Relaxed structures from a DFT study of the I2 stacking fault on (0001) in a random wurtzite Ga0.5In0.5N alloy

They can include metastable forms and reference structures, such as a clean host or a free molecule. Learned potentials proposed many of the starting structures, and made any amorphous part.

The alloy (36 Ga, 36 In and 72 N atoms), relaxed in r2SCAN:
144
Lattice="10.0878 -5.8242 0 0 11.6484 0 0 1.9414 16.3624" pbc="T T T"
In 6.698 -1.877 0.303
Ga 5.057 0.926 0.332
Ga 6.688 3.818 0.321
Ga 10.014 3.827 0.347
Ga 3.479 3.887 0.328
In -0.001 3.955 0.311
In 1.74 6.841 0.258
In 5.083 6.772 0.344
In 1.694 0.955 0.38
Ga 8.355 0.97 0.354
In 8.369 6.771 0.365
Ga 3.409 9.699 0.355
N 5.035 0.749 2.277
N 8.394 0.76 2.309
N 6.596 3.925 2.259
N 10.008 3.884 2.281
N 3.502 3.981 2.306
N 1.873 6.86 2.385
N 3.542 9.614 2.363
N 6.734 -1.971 2.475
N 9.977 -1.964 2.465
N 1.505 1.094 2.52
N 5.122 6.817 2.538
N 8.348 6.971 2.495
In 3.413 1.94 3.021
In 6.698 1.903 3.01
Ga 5.087 4.88 3.018
In 0.014 7.705 2.996
In 1.705 10.641 2.979
Ga 9.975 -3.807 3.121
Ga 5.119 -1.029 3.052
Ga 8.369 -1.046 3.078
In 1.694 4.856 3.103
In 8.315 4.912 3.077
Ga 3.443 7.748 3.062
Ga 6.737 7.832 3.141
N 8.4 -1.073 5.04
N 5.233 -0.896 5.041
N 5.18 4.761 4.967
N 3.255 7.664 5.028
N 9.923 -3.796 5.09
N 0.058 7.697 5.122
N 6.818 7.864 5.115
N 1.651 10.667 5.109
N 3.513 1.843 5.173
N 6.682 2.028 5.166
N 8.246 4.946 5.221
N 1.542 4.873 5.278
Ga 6.793 -1.923 5.736
In 1.614 1.033 5.747
In 5.084 6.755 5.71
In 3.442 9.716 5.71
Ga 9.975 -1.955 5.783
In 8.393 0.91 5.834
Ga 5.147 0.97 5.778
In 3.418 3.891 5.79
Ga 6.703 3.88 5.822
In 10.006 3.874 5.841
Ga 1.632 6.806 5.78
Ga 8.374 6.833 5.799
N 6.852 -1.899 7.707
N 5.234 1.038 7.739
N 9.907 -1.997 7.767
N 6.73 3.842 7.826
N 5.073 6.636 7.848
N 8.491 6.678 7.777
N 1.518 6.923 7.751
N 3.395 9.767 7.83
N 1.525 1.111 7.893
N 3.494 3.978 7.921
N 8.424 0.936 7.984
N 9.915 3.826 7.98
In 1.604 4.87 8.409
Ga 9.968 -3.85 8.458
Ga 8.38 -0.975 8.505
In 3.418 1.922 8.482
Ga 6.803 1.938 8.492
Ga 10.014 1.964 8.527
Ga 5.132 4.815 8.518
Ga 8.322 4.82 8.496
In 3.36 7.747 8.502
In 6.77 7.748 8.512
In 1.621 10.713 8.541
In 5.146 -0.937 8.569
N 9.862 -3.781 10.428
N 8.252 -1.039 10.496
N 6.856 1.814 10.475
N 10.014 2.065 10.484
N 8.228 4.793 10.497
N 5.174 4.867 10.474
N 3.403 1.752 10.619
N 1.661 4.884 10.555
N 3.527 7.88 10.632
N 5.109 -0.989 10.738
N 6.691 7.758 10.68
N 1.805 10.789 10.68
Ga 8.364 2.904 11.135
Ga 8.291 -2.879 11.183
In 9.989 0.055 11.229
In 1.64 2.838 11.183
In 5.13 2.847 11.219
In 3.434 5.843 11.249
Ga 6.69 5.838 11.209
In 9.994 5.845 11.168
Ga 3.459 -0.059 11.316
Ga 6.74 -0.016 11.256
In 1.717 8.764 11.325
Ga 5.109 8.759 11.332
N 8.255 -2.795 13.143
N 8.379 2.803 13.106
N 6.541 5.852 13.177
N 3.53 -0.116 13.279
N 6.758 0.02 13.276
N 5.042 2.731 13.349
N 1.674 2.882 13.326
N 10.037 5.824 13.298
N 5.078 8.737 13.326
N 3.381 5.951 13.393
N 0.032 6.051 13.394
N 1.851 8.706 13.49
Ga 6.69 -1.883 13.88
In 10.026 -1.864 13.903
Ga 8.382 1.019 13.912
In 8.291 6.851 13.948
In 1.755 0.865 14.029
Ga 5.07 0.898 13.966
In 10.057 3.812 13.987
In 3.399 3.904 14.043
In 6.723 3.858 13.995
Ga 1.761 6.825 14.031
Ga 5.029 6.842 13.962
Ga 3.485 9.703 13.979
N 6.737 -1.903 15.826
N 4.901 1.045 15.947
N 8.386 1.156 15.874
N 5.103 6.679 15.942
N 3.446 9.862 15.93
N 10.077 -1.941 16.008
N 1.872 6.721 15.988
N 9.938 3.902 16.14
N 8.355 6.643 16.101
N 6.708 3.849 16.172
N 3.504 3.934 16.196
N 1.663 12.437 16.203

The alloy (36 Ga, 36 In and 72 N atoms), relaxed in r2SCAN:
144
Lattice="10.0878 -5.8242 0 0 11.6484 0 1.6813 -0.9707 16.3565" pbc="T T T"
In 6.687 -1.88 0.308
In 10.086 -1.873 0.31
Ga 5.056 0.927 0.339
Ga 6.686 3.82 0.324
Ga 10.009 3.82 0.347
Ga 3.482 3.892 0.329
In 1.744 6.839 0.261
In 5.074 6.771 0.347
Ga 3.409 -1.951 0.361
In 1.692 0.957 0.373
Ga 8.349 0.965 0.358
In 8.357 6.767 0.363
N 5.036 0.748 2.286
N 8.389 0.758 2.313
N 6.593 3.929 2.261
N 10.002 3.879 2.282
N 3.505 3.988 2.306
N 3.543 -2.036 2.371
N 1.875 6.86 2.386
N 8.347 -4.678 2.492
N 6.733 -1.972 2.481
N 9.979 -1.965 2.463
N 1.507 1.093 2.515
N 5.122 6.819 2.539
In 3.411 1.945 3.018
In 6.698 1.908 3.015
In 10.1 1.876 2.993
Ga 5.088 4.885 3.023
In 1.698 10.64 2.974
Ga 6.739 -3.819 3.142
Ga 9.977 -3.81 3.115
Ga 5.119 -1.03 3.063
Ga 8.372 -1.049 3.079
In 1.694 4.856 3.104
In 8.316 4.913 3.078
Ga 3.443 7.746 3.068
N 8.413 -1.083 5.042
N 5.184 4.774 4.971
N 3.253 7.658 5.033
N 6.83 -3.79 5.115
N 9.93 -3.803 5.082
N 5.233 -0.9 5.06
N 10.142 1.858 5.118
N 1.632 10.663 5.108
N 3.513 1.858 5.172
N 6.684 2.037 5.173
N 8.254 4.948 5.221
N 1.546 4.871 5.276
In 3.422 -1.938 5.704
Ga 6.811 -1.934 5.734
In 1.62 1.032 5.742
In 5.091 6.769 5.72
Ga 8.388 -4.817 5.805
Ga 9.993 -1.971 5.784
In 8.388 0.899 5.833
Ga 5.143 0.982 5.774
In 3.424 3.908 5.796
Ga 6.708 3.898 5.824
In 9.995 3.85 5.845
Ga 1.627 6.801 5.786
N 6.89 -1.913 7.706
N 5.223 1.057 7.738
N 9.953 -2.037 7.767
N 3.343 -1.884 7.828
N 6.735 3.881 7.825
N 8.523 6.672 7.784
N 1.506 6.923 7.757
N 1.552 1.107 7.886
N 3.512 4.031 7.929
N 5.092 6.683 7.857
N 8.393 0.905 7.982
N 9.879 3.763 7.986
In 1.609 4.884 8.434
In 6.813 -3.901 8.542
Ga 10.003 -3.884 8.499
In 5.139 -0.958 8.465
Ga 8.441 -1.014 8.495
In 3.419 1.972 8.475
Ga 6.794 1.977 8.464
Ga 8.344 4.826 8.522
Ga 5.154 4.866 8.53
In 3.352 7.747 8.513
In 1.55 10.708 8.514
Ga 9.976 1.902 8.556
N 6.838 1.983 10.425
N 9.921 -3.934 10.497
N 8.539 -1.118 10.474
N 9.929 1.853 10.541
N 8.356 4.859 10.529
N 5.23 4.976 10.483
N 5.094 -1.138 10.603
N 3.377 1.958 10.61
N 1.592 4.988 10.581
N 1.474 10.769 10.649
N 6.782 -3.891 10.714
N 3.492 7.871 10.655
In 6.825 -0.036 11.194
Ga 10.029 -0.022 11.184
In 1.588 2.948 11.238
Ga 8.373 2.947 11.152
In 5.133 2.976 11.236
Ga 9.937 5.86 11.177
In 1.603 8.716 11.227
Ga 5.142 -2.958 11.294
Ga 8.408 -2.93 11.261
In 3.355 -0.072 11.265
In 3.436 5.837 11.289
Ga 6.79 5.85 11.263
N 9.896 -5.707 13.139
N 10.039 -0.115 13.143
N 8.218 2.958 13.132
N 8.423 -2.89 13.278
N 6.719 -0.165 13.328
N 6.747 5.826 13.273
N 5.206 8.63 13.261
N 1.636 8.712 13.349
N 3.361 -0.029 13.397
N 1.703 3.128 13.405
N 5.066 3.055 13.378
N 3.542 5.784 13.459
Ga 8.345 -4.792 13.873
Ga 10.05 -1.903 13.922
In 1.594 1.034 13.902
Ga 6.713 3.943 13.941
In 9.97 3.935 13.937
Ga 6.744 -1.999 13.955
In 5.089 1.013 14.048
In 8.394 0.968 13.991
Ga 3.439 3.909 14.022
In 1.656 6.693 13.993
Ga 5.164 6.794 13.955
In 3.44 9.592 14.053
N 8.404 -4.817 15.819
N 6.576 -1.862 15.94
N 10.06 -1.765 15.881
N 6.786 3.769 15.925
N 5.125 6.951 15.911
N 1.658 0.967 16.008
N 3.553 3.808 15.979
N 11.62 0.977 16.146
N 10.033 3.727 16.092
N 8.385 0.94 16.169
N 5.188 1.028 16.199
N 3.345 9.52 16.22

The alloy (36 Ga, 36 In and 72 N atoms), relaxed in r2SCAN:
144
Lattice="10.0878 -5.8242 0 0 11.6484 0 -1.6813 -0.9707 16.3671" pbc="T T T"
In 6.698 -1.888 0.305
Ga 5.054 0.92 0.329
Ga 6.689 3.814 0.317
Ga 3.48 3.888 0.323
In 0.003 3.953 0.308
In 1.742 6.842 0.257
In 5.074 6.763 0.337
Ga 3.401 -1.957 0.351
In 1.689 0.951 0.378
Ga 8.356 0.969 0.352
Ga 10.018 3.825 0.351
In 8.369 6.761 0.37
N 5.036 0.747 2.276
N 8.394 0.763 2.307
N 6.595 3.93 2.255
N 3.504 3.987 2.299
N -0.078 9.709 2.286
N 3.539 -2.04 2.359
N 1.874 6.863 2.38
N 8.349 -4.677 2.501
N 6.737 -1.971 2.48
N 1.502 1.089 2.518
N -0.111 3.861 2.461
N 5.122 6.818 2.528
In 1.708 -1.01 2.986
In 3.411 1.943 3.005
In 6.698 1.907 3.007
Ga 5.088 4.886 3.016
In 0.014 7.703 2.996
Ga 6.732 -3.819 3.141
Ga 5.116 -1.032 3.05
Ga 8.373 -1.041 3.08
Ga -0.11 2.02 3.121
In 1.694 4.858 3.095
In 8.313 4.911 3.081
Ga 3.446 7.744 3.061
N 8.41 -1.058 5.046
N 5.228 -0.902 5.042
N 5.177 4.774 4.963
N 3.259 7.653 5.021
N 6.81 -3.784 5.117
N 1.652 -0.993 5.118
N -0.152 2.038 5.092
N 0.057 7.693 5.12
N 3.51 1.849 5.153
N 6.675 2.04 5.165
N 8.237 4.954 5.228
N 1.545 4.878 5.263
In 3.44 -1.957 5.718
Ga 6.806 -1.921 5.724
In 1.626 1.026 5.742
In 5.077 6.755 5.743
Ga 8.379 -4.797 5.789
In 8.385 0.931 5.848
Ga 5.137 0.972 5.757
Ga -0.097 3.882 5.789
In 3.416 3.897 5.773
Ga 6.685 3.893 5.829
Ga 1.636 6.805 5.776
In -0.095 9.692 5.831
N 6.897 -1.891 7.69
N 5.212 1.03 7.712
N 1.525 6.925 7.736
N 8.51 -4.932 7.76
N 3.396 -1.938 7.843
N -0.143 3.845 7.783
N 6.691 3.873 7.843
N 1.564 1.068 7.891
N 3.492 3.986 7.893
N 5.062 6.638 7.888
N 8.4 0.996 8.01
N -0.216 9.641 7.969
Ga -0.063 1.969 8.446
In 1.64 4.891 8.441
In 6.775 -3.89 8.503
In 1.599 -0.996 8.509
In 5.159 -0.96 8.498
Ga 8.409 -0.927 8.483
In 3.427 1.945 8.48
Ga 6.733 1.969 8.498
Ga 8.302 4.867 8.458
Ga -0.046 7.787 8.536
Ga 5.089 4.819 8.578
In 3.342 7.712 8.592
N 8.323 -0.849 10.447
N -0.03 1.995 10.406
N 8.181 4.964 10.426
N 6.564 1.874 10.494
N 0.14 7.858 10.499
N 1.691 -1.146 10.643
N 5.197 -1.12 10.643
N 3.486 1.932 10.617
N 5.021 4.826 10.576
N 1.839 4.974 10.585
N 6.583 -3.939 10.662
N 3.412 7.736 10.756
In 8.356 2.928 11.117
In 8.342 -2.839 11.242
In -0.062 -0.022 11.166
Ga 6.705 -0.001 11.178
In 1.719 2.947 11.23
Ga 5.029 2.926 11.218
Ga 6.6 5.831 11.194
Ga 5.042 -2.954 11.339
In 3.428 -0.098 11.284
Ga 3.433 5.824 11.298
In 0.035 5.87 11.273
Ga 1.754 8.671 11.285
N 6.719 -0.102 13.141
N 4.882 2.945 13.186
N 6.563 5.911 13.156
N 5.061 -2.908 13.338
N -0.016 0.001 13.31
N 8.386 2.908 13.254
N 3.4 5.811 13.303
N 1.831 8.618 13.256
N 8.446 -2.681 13.403
N 3.351 -0.191 13.406
N 1.69 3.045 13.379
N 0.173 5.798 13.445
In 8.323 -4.774 13.904
Ga 6.7 -1.894 13.928
Ga 5.004 6.829 13.898
Ga 3.374 -2.029 13.992
In 5.043 0.945 14.003
In 8.399 0.911 13.992
Ga 0.082 3.925 14.028
Ga 3.353 3.923 13.95
In 6.639 3.916 13.952
Ga 1.804 6.786 13.955
In 0.078 9.625 14.015
In 1.71 1.006 14.051
N 5.053 6.817 15.841
N 6.705 -1.762 15.886
N 3.421 3.759 15.933
N 1.762 6.945 15.911
N 8.39 -4.856 16.009
N 3.213 -1.88 15.966
N 0.192 3.814 15.984
N 8.261 0.989 16.144
N 6.681 3.721 16.105
N 5.026 0.933 16.179
N 1.817 1.021 16.204
N -0.021 9.525 16.192

The alloy (36 Ga, 36 In and 72 N atoms), relaxed in r2SCAN:
144
Lattice="10.0878 -5.8242 0 0 11.6484 0 1.6813 0.9707 16.3565" pbc="T T T"
In 6.692 -1.905 0.327
In 10.109 -1.854 0.319
Ga 5.05 0.916 0.342
Ga 8.35 0.963 0.341
Ga 6.68 3.802 0.308
Ga 3.481 3.886 0.317
In 5.05 6.748 0.33
In 1.741 6.841 0.279
Ga 3.404 9.694 0.334
In 1.707 0.961 0.389
Ga 10.018 3.826 0.375
In 8.38 6.77 0.358
N 6.588 3.925 2.249
N 5.025 0.75 2.285
N 8.39 0.763 2.305
N 10.014 3.884 2.304
N 3.499 3.982 2.299
N 1.871 6.854 2.397
N 3.541 9.608 2.353
N 6.733 -1.972 2.491
N 9.983 -1.96 2.47
N 1.513 1.093 2.529
N 5.116 6.814 2.524
N 8.354 6.973 2.493
In 3.414 1.947 3.038
In 6.693 1.906 3.006
In 10.097 1.877 3.002
Ga 5.085 4.883 3.013
In 1.709 10.641 2.991
Ga 9.98 -3.806 3.121
Ga 5.115 -1.029 3.053
Ga 8.372 -1.044 3.077
In 1.695 4.852 3.12
In 8.312 4.911 3.071
Ga 3.444 7.743 3.06
Ga 6.735 7.826 3.131
N 8.404 -1.07 5.041
N 5.229 -0.887 5.044
N 5.183 4.777 4.962
N 3.252 7.652 5.02
N 9.932 -3.794 5.092
N 10.141 1.868 5.129
N 6.819 7.864 5.101
N 1.646 10.661 5.127
N 3.511 1.857 5.193
N 6.674 2.046 5.164
N 8.254 4.949 5.219
N 1.537 4.868 5.294
Ga 6.794 -1.924 5.718
In 5.087 6.769 5.718
In 3.444 9.698 5.696
Ga 9.968 -1.962 5.8
In 8.376 0.916 5.827
In 1.617 1.03 5.759
Ga 5.149 0.984 5.788
In 3.429 3.914 5.796
Ga 6.704 3.902 5.823
Ga 1.629 6.805 5.786
Ga 8.376 6.842 5.785
In 9.998 3.862 5.86
N 6.854 -1.895 7.679
N 9.889 -2.019 7.798
N 5.244 1.065 7.76
N 6.735 3.901 7.829
N 8.498 6.698 7.751
N 1.511 6.914 7.752
N 3.408 9.714 7.808
N 1.552 1.081 7.916
N 3.518 4.035 7.925
N 5.091 6.682 7.851
N 8.375 0.952 7.972
N 9.899 3.789 8.019
In 1.591 4.859 8.399
Ga 9.982 -3.897 8.481
Ga 8.345 -0.952 8.494
In 5.14 -0.945 8.514
Ga 9.986 1.896 8.538
In 3.429 1.975 8.46
Ga 6.799 2.023 8.512
Ga 5.154 4.883 8.543
Ga 8.341 4.874 8.494
In 3.353 7.715 8.544
In 6.793 7.776 8.525
In 1.642 10.653 8.504
N 9.895 -3.973 10.456
N 8.166 -0.904 10.471
N 9.961 1.804 10.496
N 6.852 2.099 10.507
N 1.623 4.81 10.524
N 5.219 5.002 10.514
N 8.293 4.993 10.474
N 3.417 1.934 10.583
N 1.841 10.513 10.632
N 5.067 -1.113 10.656
N 3.502 7.76 10.691
N 6.719 7.821 10.693
In 10.012 3.855 11.134
In 9.923 -1.942 11.184
In 1.645 0.933 11.178
Ga 8.344 0.947 11.17
In 3.455 3.969 11.178
Ga 6.768 3.987 11.17
Ga 8.311 6.814 11.224
Ga 6.695 -1.955 11.286
In 5.164 0.953 11.251
In 1.676 6.782 11.294
Ga 5.122 6.833 11.292
Ga 3.453 9.63 11.277
N 6.774 4.066 13.137
N 8.383 0.817 13.189
N 8.27 6.901 13.215
N 3.508 9.584 13.234
N 6.719 -1.931 13.272
N 9.897 -1.875 13.337
N 1.694 0.969 13.315
N 10.076 3.842 13.261
N 3.418 4.044 13.318
N 5.069 6.822 13.304
N 5.212 0.936 13.383
N 1.687 6.604 13.44
Ga 8.322 -2.884 13.905
Ga 10.031 -0.018 13.944
In 1.648 3.011 13.907
Ga 6.712 5.876 13.897
Ga 5.123 8.733 13.907
In 3.426 -0.07 14.022
Ga 6.762 -0.067 13.959
In 8.355 2.84 13.967
In 5.124 2.983 14.004
In 9.993 5.84 13.98
Ga 3.446 5.852 13.982
In 1.707 8.681 13.998
N 8.393 -2.908 15.846
N 6.602 0.064 15.945
N 10.056 0.155 15.899
N 6.777 5.689 15.892
N 3.571 5.772 15.948
N 5.104 8.883 15.874
N 1.688 2.929 16.017
N 10.04 5.66 16.13
N 8.37 2.857 16.155
N 11.631 2.936 16.155
N 5.193 2.966 16.166
N 3.339 11.474 16.201

The alloy (36 Ga, 36 In and 72 N atoms), relaxed in r2SCAN:
144
Lattice="10.0878 -5.8242 0 0 11.6484 0 -1.6813 0.9707 16.3676" pbc="T T T"
In 6.711 -1.882 0.305
Ga 5.057 0.93 0.348
Ga 8.374 0.944 0.337
Ga 6.697 3.815 0.321
Ga 10.017 3.808 0.338
In 0.034 3.916 0.323
Ga 3.478 3.902 0.321
In 8.378 6.747 0.336
In 1.737 6.832 0.254
Ga 3.398 -1.94 0.359
In 1.71 0.957 0.388
In 5.073 6.792 0.353
N 5.031 0.757 2.29
N 8.4 0.753 2.3
N 6.602 3.933 2.259
N 3.496 3.991 2.302
N -0.082 9.698 2.272
N 3.536 -2.032 2.367
N 1.869 6.853 2.378
N 8.354 -4.681 2.475
N 6.736 -1.969 2.477
N 1.509 1.093 2.525
N -0.102 3.849 2.47
N 5.12 6.825 2.538
In 6.706 1.907 3
In 3.413 1.951 3.029
Ga 5.089 4.889 3.012
In 0.012 7.7 2.997
In 1.695 10.639 2.98
Ga 6.741 -3.819 3.13
Ga 8.376 -1.051 3.074
Ga 5.118 -1.025 3.051
Ga -0.111 2.01 3.125
In 1.691 4.856 3.118
In 8.322 4.912 3.078
Ga 3.439 7.745 3.057
N 8.405 -1.075 5.039
N 5.23 -0.889 5.041
N 5.184 4.779 4.962
N 3.248 7.651 5.016
N 6.822 -3.785 5.102
N -0.158 2.026 5.094
N 0.051 7.692 5.121
N 1.637 10.662 5.112
N 3.511 1.858 5.181
N 6.676 2.044 5.16
N 8.255 4.948 5.223
N 1.536 4.87 5.291
In 3.436 -1.947 5.683
Ga 6.794 -1.926 5.72
In 5.084 6.772 5.718
Ga 8.376 -4.81 5.793
In 8.376 0.912 5.824
In 1.621 1.028 5.752
Ga 5.145 0.984 5.778
Ga -0.117 3.862 5.801
In 3.427 3.912 5.79
Ga 6.702 3.899 5.822
Ga 1.626 6.807 5.783
In -0.087 9.683 5.859
N 6.848 -1.898 7.683
N 5.23 1.064 7.748
N 1.506 6.925 7.745
N 3.389 -1.921 7.792
N -0.19 3.809 7.801
N 6.728 3.891 7.83
N 8.5 6.691 7.761
N 1.558 1.085 7.903
N 3.516 4.036 7.918
N 5.08 6.689 7.857
N 8.374 0.944 7.969
N -0.187 9.609 8.01
In 1.601 4.877 8.398
In 6.791 -3.877 8.528
Ga 8.345 -0.96 8.493
In 5.122 -0.944 8.501
Ga -0.093 1.927 8.473
In 3.426 1.982 8.472
Ga 6.787 2 8.504
Ga 5.147 4.884 8.542
Ga 8.342 4.853 8.49
Ga -0.107 7.723 8.541
In 3.34 7.737 8.542
In 1.629 10.667 8.511
N -0.168 1.856 10.443
N 8.174 -0.929 10.475
N 6.827 2.043 10.494
N 1.652 4.876 10.523
N 8.293 4.944 10.469
N 5.218 5.005 10.514
N -0.14 7.635 10.498
N 5.034 -1.109 10.639
N 3.409 1.962 10.596
N 1.814 10.549 10.636
N 6.729 -3.845 10.706
N 3.483 7.817 10.686
Ga 6.75 3.927 11.133
Ga 8.344 0.923 11.166
In 1.652 0.956 11.229
In -0.112 3.896 11.155
In 3.451 3.994 11.211
Ga 8.346 6.774 11.176
In -0.065 9.672 11.181
Ga 3.412 -1.968 11.311
Ga 6.662 -1.953 11.255
In 5.125 0.938 11.283
In 1.673 6.839 11.327
Ga 5.087 6.856 11.264
N 6.732 3.837 13.081
N 8.449 6.752 13.129
N 6.571 -1.882 13.225
N 8.401 0.762 13.191
N 3.354 -1.924 13.304
N 0.024 4.015 13.295
N 4.916 6.907 13.251
N 0.122 9.565 13.326
N 5.043 0.826 13.429
N 1.819 0.942 13.376
N 3.423 4.098 13.351
N 1.688 6.84 13.488
Ga 4.985 -2.865 13.887
In 8.354 -2.883 13.864
Ga 6.721 -0.049 13.933
In 8.394 2.793 13.931
In 6.666 5.816 13.9
Ga 3.374 -0.054 14.001
In 5.05 2.886 14.031
In 1.738 2.983 14.034
Ga 0.039 5.83 13.96
Ga 3.363 5.916 14.01
Ga 1.761 8.76 13.981
In 0.045 11.577 14.033
N 5.057 -2.883 15.833
N 6.756 0.135 15.892
N 0.18 5.756 15.937
N 1.75 8.903 15.935
N 8.412 -2.94 15.976
N 3.226 0.075 15.981
N 3.428 5.726 15.979
N 8.264 2.918 16.1
N 6.69 5.644 16.068
N 5.035 2.866 16.204
N 1.828 2.976 16.196
N -0.031 11.478 16.207

The alloy (36 Ga, 36 In and 72 N atoms), relaxed in r2SCAN:
144
Lattice="10.0878 -5.8242 0 0 11.6484 0 0 -1.9414 16.3617" pbc="T T T"
In 6.683 -1.896 0.302
Ga 5.052 0.926 0.333
Ga 8.362 0.945 0.346
Ga 6.69 3.803 0.321
Ga 3.481 3.893 0.324
In 0.015 3.95 0.324
In 1.74 6.847 0.27
In 8.373 6.752 0.332
Ga 3.401 -1.931 0.35
In 1.698 0.976 0.398
Ga 10.016 3.823 0.351
In 5.075 6.781 0.352
N 5.03 0.751 2.278
N 8.398 0.754 2.307
N 6.599 3.923 2.258
N 10.01 3.88 2.283
N 3.499 3.981 2.304
N 3.54 -2.03 2.362
N 1.869 6.858 2.392
N 8.35 -4.68 2.473
N 6.73 -1.973 2.474
N 9.98 -1.969 2.471
N 1.509 1.095 2.534
N 5.12 6.82 2.538
In 1.701 -1.007 2.986
In 3.416 1.945 3.035
In 6.7 1.902 3.005
Ga 5.089 4.883 3.01
In 0.01 7.704 3.006
Ga 6.739 -3.821 3.131
Ga 9.974 -3.811 3.121
Ga 8.371 -1.051 3.075
Ga 5.117 -1.026 3.053
In 1.692 4.854 3.11
In 8.318 4.912 3.073
Ga 3.441 7.748 3.06
N 8.404 -1.074 5.039
N 5.231 -0.886 5.042
N 5.183 4.776 4.957
N 3.25 7.657 5.021
N 6.821 -3.783 5.103
N 9.928 -3.798 5.091
N 1.642 -0.988 5.12
N 0.051 7.695 5.134
N 3.511 1.856 5.188
N 6.676 2.045 5.165
N 8.254 4.948 5.217
N 1.533 4.869 5.283
In 3.442 -1.943 5.696
Ga 6.794 -1.923 5.722
In 5.085 6.766 5.711
Ga 8.375 -4.812 5.787
Ga 9.971 -1.963 5.798
In 8.375 0.91 5.829
In 1.617 1.028 5.754
Ga 5.148 0.983 5.785
In 3.423 3.916 5.783
Ga 6.701 3.904 5.82
Ga 1.629 6.8 5.784
In 9.998 3.867 5.864
N 6.855 -1.892 7.684
N 8.496 -4.962 7.753
N 9.899 -2.023 7.797
N 3.409 -1.914 7.811
N 5.239 1.066 7.753
N 6.723 3.905 7.826
N 5.082 6.674 7.847
N 1.516 6.907 7.75
N 1.553 1.083 7.908
N 3.508 4.04 7.906
N 8.377 0.943 7.976
N 9.899 3.798 8.021
In 1.596 4.854 8.424
In 6.787 -3.879 8.503
Ga 9.981 -3.905 8.473
In 1.641 -0.982 8.519
Ga 8.359 -0.969 8.504
In 5.146 -0.935 8.527
Ga 9.992 1.902 8.518
In 3.427 1.989 8.451
Ga 6.794 2.026 8.495
Ga 8.328 4.862 8.506
In 3.356 7.731 8.527
Ga 5.131 4.876 8.552
N 9.887 -3.999 10.439
N 8.204 -0.938 10.493
N 9.979 1.82 10.463
N 6.851 2.102 10.476
N 5.173 4.988 10.527
N 8.263 4.962 10.502
N 3.416 1.961 10.565
N 1.635 4.809 10.556
N 6.708 -3.848 10.66
N 1.84 -1.1 10.655
N 5.091 -1.085 10.681
N 3.511 7.805 10.67
Ga 8.356 0.954 11.102
In 10.019 3.854 11.143
Ga 8.294 -4.849 11.202
In 9.963 -1.996 11.225
In 1.653 0.976 11.186
In 5.163 0.996 11.247
Ga 6.716 3.965 11.188
Ga 3.461 -1.982 11.287
Ga 6.703 -1.992 11.278
In 3.435 3.952 11.293
In 1.694 6.811 11.255
Ga 5.103 6.836 11.267
N 8.405 0.914 13.062
N 8.243 -4.803 13.185
N 6.579 3.993 13.189
N 6.728 -2.093 13.261
N 3.521 -1.982 13.25
N 1.713 1.121 13.324
N 5.036 6.802 13.263
N 0.006 9.675 13.286
N 10.085 -2.153 13.39
N 5.117 1.163 13.368
N 1.813 6.674 13.382
N 3.386 3.933 13.472
In 10.03 -5.755 13.889
Ga 5.065 -2.967 13.929
Ga 8.365 -2.969 13.928
In 8.301 2.886 13.913
Ga 6.662 5.86 13.853
In 6.741 -0.07 14.005
In 10.075 -0.082 13.971
In 3.42 0.042 14.006
Ga 1.746 2.927 14.005
Ga 5.043 2.992 13.994
Ga 3.455 5.847 13.985
In 1.755 8.701 14.039
N 6.73 5.844 15.804
N 4.904 -2.83 15.923
N 8.386 -2.776 15.888
N 3.44 5.994 15.937
N 10.082 -5.819 16
N 5.109 2.808 15.968
N 1.873 2.854 15.971
N 9.939 0.017 16.13
N 8.356 2.73 16.079
N 6.712 -0.055 16.181
N 3.504 0.055 16.172
N 1.657 8.582 16.213
